Relaxed point defects in KYMgCdS2Se2 (R3m)

Each is one defect in a periodic cell, named by the atoms that it adds and removes. Nearby atoms may have rearranged, and its site needn't be the most stable one. Unless it was free, the lattice is the bulk crystal's, which may come from another functional.

P in place of one S atom (Cd7K7Mg7PS13Se14Y7, charge +3), loosely relaxed in r2SCAN:
56
Lattice="-10.3981 3.602 0 -2.0796 10.8061 0 -2.0796 -1.2007 -14.2904" pbc="T T T"
S -4.055 0.102 -12.213
S -4.043 7.239 -12.231
S -10.339 3.644 -12.127
S -6.376 3.649 -12.092
S -12.469 7.294 -12.144
S -10.328 10.651 -12.071
Y -6.177 1.244 -10.837
Y -4.223 4.81 -10.824
P -7.832 7.412 -10.767
Y -5.584 8.781 -10.754
Y -12.344 11.974 -10.775
Y -2.046 1.339 -10.712
Y -8.507 4.504 -10.398
Y -10.752 8.453 -10.429
S -6.467 6.255 -9.502
S -8.191 9.166 -9.513
S -4.204 2.453 -9.392
S -8.221 2.153 -9.254
S -12.74 9.685 -9.263
S -10.495 6.009 -9.231
S -3.79 9.814 -9.231
Mg -4.215 2.37 -6.925
Mg -8.345 2.284 -6.776
Mg -10.519 5.943 -6.772
Mg -6.358 6.014 -6.756
Mg -8.341 9.443 -6.795
Mg -12.6 9.61 -6.784
Mg -4.116 9.639 -6.799
Se -8.397 4.73 -6.123
Se -4.288 4.763 -6.113
Se -10.491 8.378 -6.115
Se -6.204 8.395 -6.073
Se -8.319 11.872 -6.149
Se -2.197 1.197 -5.986
Se -12.518 11.977 -5.966
Cd -8.327 4.787 -3.459
Cd -4.192 4.807 -3.455
Cd -10.404 8.415 -3.458
Cd -8.301 11.97 -3.494
Cd -2.136 1.194 -3.365
Cd -6.223 8.406 -3.416
Cd -12.492 12.018 -3.345
Se -10.406 6.004 -2.375
Se -10.355 13.197 -2.362
Se -4.211 2.422 -2.315
Se -6.261 6.005 -2.325
Se -2.092 5.979 -2.339
Se -8.314 9.591 -2.337
Se -4.18 9.602 -2.239
K -10.318 3.632 -0.187
K -2.077 3.622 -0.168
K -8.39 7.175 -0.175
K -10.347 10.817 -0.156
K -6.26 3.612 -0.109
K -4.114 7.162 -0.144
K -6.24 10.873 -0.139

P in place of one S atom (Cd7K7Mg7PS13Se14Y7, charge +2, atomic moments summing to 0.5 μB), loosely relaxed in r2SCAN:
56
Lattice="-10.3981 3.602 0 -2.0796 10.8061 0 -2.0796 -1.2007 -14.2904" pbc="T T T"
S -12.572 7.245 -12.175
S -4.085 7.219 -12.183
S -4.057 -0.004 -12.132
S -6.33 3.607 -12.124
S -10.308 3.684 -12.124
S -10.426 10.787 -12.129
P -8.315 7.962 -11.395
Y -6.186 1.183 -10.815
Y -12.399 12.057 -10.753
Y -2.05 1.267 -10.721
Y -4.278 4.792 -10.715
Y -10.88 8.491 -10.563
Y -5.754 8.499 -10.578
Y -8.34 4.618 -10.457
S -8.31 9.249 -9.657
S -4.189 2.388 -9.364
S -6.272 6.049 -9.366
S -8.231 2.254 -9.278
S -10.408 6.069 -9.342
S -12.749 9.765 -9.238
S -3.902 9.778 -9.235
Mg -4.158 2.353 -6.909
Mg -10.427 5.939 -6.88
Mg -6.23 5.936 -6.899
Mg -8.315 2.324 -6.805
Mg -12.559 9.598 -6.793
Mg -4.101 9.608 -6.792
Mg -8.318 9.441 -6.748
Se -8.324 4.757 -6.096
Se -6.185 8.337 -6.088
Se -10.458 8.351 -6.096
Se -8.297 11.879 -6.14
Se -2.103 1.189 -6.013
Se -4.201 4.724 -6.025
Se -12.47 11.974 -5.964
Cd -8.31 11.976 -3.478
Cd -2.103 1.194 -3.385
Cd -8.311 4.801 -3.445
Cd -4.184 4.8 -3.393
Cd -10.401 8.382 -3.438
Cd -6.215 8.387 -3.427
Cd -12.481 12.004 -3.341
Se -4.191 2.392 -2.299
Se -10.394 5.986 -2.316
Se -6.254 6.012 -2.268
Se -2.071 5.971 -2.295
Se -8.307 9.585 -2.338
Se -10.36 13.204 -2.334
Se -4.173 9.599 -2.246
K -10.343 3.611 -0.092
K -6.261 3.609 -0.075
K -2.096 3.58 -0.097
K -8.391 7.21 -0.103
K -4.09 7.177 -0.091
K -10.368 10.818 -0.116
K -6.242 10.87 -0.09
